Relaxed structures from a DFT study of gaseous ReO2Br; name: bromodioxorhenium

They can include metastable forms and fragments. An ion may have rearranged or come apart. Learned potentials proposed many of the starting structures.

The neutral form of ReO2Br (1 Br, 2 O and 1 Re atoms, singlet), relaxed in ωB97X-D3(BJ):
4
pbc="F F F"
Re -0.09 -0.092 -0.036
O 0.215 -1.738 0.025
O -1.624 0.314 -0.577
Br 1.499 1.516 0.587

The cation of ReO2Br (1 Br, 2 O and 1 Re atoms, charge +1, doublet), relaxed in ωB97X-D3(BJ):
4
pbc="F F F"
Re -0.208 -0.12 0.283
O 0.29 -1.651 -0.101
O -1.532 0.309 -0.613
Br 1.45 1.461 0.432

The anion of ReO2Br (1 Br, 2 O and 1 Re atoms, charge -1, doublet), relaxed in ωB97X-D3(BJ):
4
pbc="F F F"
Re -0.133 -0.154 -0.05
O 0.413 -1.766 0.122
O -1.686 0.273 -0.629
Br 1.407 1.646 0.557
